Relaxed surfaces of BaMg2Bi2 (P-3m1)

Miller indices refer to the conventional cell with roughly a = 4.8 Å, c = 8.2 Å. A slab's termination, or an adsorbate's site, needn't be the most stable one. Unless it was free, the lattice is the bulk crystal's, which may come from another functional.

A (01-11) slab (4 Ba, 8 Bi and 8 Mg atoms), relaxed in r2SCAN+rVV10:
20
Lattice="4.8644 0 0 -2.4322 9.2598 0 0 0 29.2219" pbc="T T F"
Mg 2.432 5.233 8.432
Bi 0 6.695 8.669
Ba 0 0.001 8.998
Bi 2.432 2.532 9.193
Mg 0 3.956 10.137
Mg 0 7.1 11.625
Bi 2.432 8.581 12.45
Ba 2.432 1.925 12.726
Bi 0 4.505 13.034
Mg 2.432 5.97 13.836
Mg 2.432 9.039 15.386
Bi 2.432 1.245 16.188
Ba 0 3.825 16.496
Bi 2.432 6.428 16.772
Mg 0 7.909 17.596
Mg 2.432 1.794 19.085
Bi 0 3.218 20.029
Ba 2.432 5.749 20.224
Bi 0 8.315 20.553
Mg 0 0.517 20.79

A (01-12) slab (10 Ba, 20 Bi and 20 Mg atoms), relaxed in r2SCAN+rVV10:
50
Lattice="9.7288 0 0 0 11.7891 0 0 0 30.533" pbc="T T F"
Ba 0 11.444 8.073
Bi 2.432 9.23 8.417
Bi 7.297 9.231 8.416
Mg 0 7.719 8.661
Mg 4.865 7.85 8.682
Bi 4.866 5.487 10.227
Bi 9.728 5.388 10.251
Mg 2.412 7.106 10.659
Mg 7.317 7.107 10.657
Ba 2.487 3.016 10.937
Ba 7.242 3.018 10.958
Mg 7.247 10.576 11.05
Mg 2.483 10.576 11.05
Bi 0 0.497 11.365
Bi 4.865 0.472 11.351
Bi 2.428 8.574 13.234
Bi 7.301 8.573 13.232
Mg 4.866 10.24 13.503
Mg 9.728 10.199 13.508
Ba 0 6.033 13.786
Ba 4.864 6.053 13.782
Mg 4.854 1.798 14.016
Mg 0.01 1.861 14.052
Bi 2.442 3.498 14.368
Bi 7.288 3.48 14.402
Bi 0.009 11.573 16.131
Bi 4.855 11.555 16.165
Mg 7.286 1.403 16.481
Mg 2.443 1.467 16.517
Ba 7.296 9.02 16.747
Ba 2.432 9 16.751
Mg 2.431 4.814 17.03
Mg 7.298 4.854 17.025
Bi 4.868 6.479 17.299
Bi 9.725 6.48 17.301
Bi 2.432 2.792 19.182
Bi 7.297 2.767 19.168
Mg 0.05 4.478 19.483
Mg 4.814 4.477 19.483
Ba 0.054 0.247 19.575
Ba 4.81 0.248 19.596
Mg 4.885 7.947 19.874
Mg 9.708 7.946 19.876
Bi 2.431 9.567 20.306
Bi 7.298 9.665 20.282
Mg 2.432 7.203 21.851
Mg 7.297 7.334 21.872
Bi 0 5.822 22.117
Bi 4.864 5.823 22.116
Ba 7.296 3.609 22.46

A (11-20) slab (6 Ba, 12 Bi and 12 Mg atoms), relaxed in r2SCAN+rVV10:
30
Lattice="8.246 0 0 0 8.4254 0 0 0 27.9609" pbc="T T F"
Bi 6.02 2.747 7.783
Bi 2.226 5.679 7.783
Ba 0 0 7.949
Mg 3.211 3.024 8.252
Mg 5.035 5.402 8.252
Ba 0 4.213 10.225
Bi 2.142 1.354 10.337
Mg 5.169 1.452 10.285
Mg 3.077 6.974 10.285
Bi 6.104 7.071 10.337
Ba 0 0 12.817
Mg 3.114 2.811 12.769
Bi 6.06 2.811 12.765
Bi 2.186 5.615 12.765
Mg 5.132 5.615 12.769
Ba 0 4.213 15.144
Bi 2.186 1.402 15.196
Mg 5.132 1.402 15.192
Mg 3.114 7.023 15.192
Bi 6.06 7.023 15.196
Bi 6.104 2.859 17.624
Bi 2.142 5.567 17.624
Ba 0 0 17.736
Mg 3.077 2.761 17.675
Mg 5.169 5.664 17.675
Mg 5.035 1.189 19.709
Mg 3.211 7.236 19.709
Ba 0 4.213 20.012
Bi 2.226 1.466 20.177
Bi 6.02 6.959 20.177
